Relaxed crystal structures

Li6GeS (I41/amd), relaxed in r2SCAN:
{"group": "I4_1/amd", "origin": 1, "cell": {"a": 6.002, "c": 12.543}, "sites": [["Ge", "4a", 0, 0, 0], ["S", "4b", 0, 0, 0.5], ["Li", "8e", 0, 0, 0.2257], ["Li", "16f", 0.2632, 0.25, 0.125]]}

Li2S (Fm-3m), relaxed in PBEsol:
{"group": "Fm-3m", "cell": {"a": 5.655}, "sites": [["S", "4a", 0, 0, 0], ["Li", "8c", 0.25, 0.25, 0.25]]}
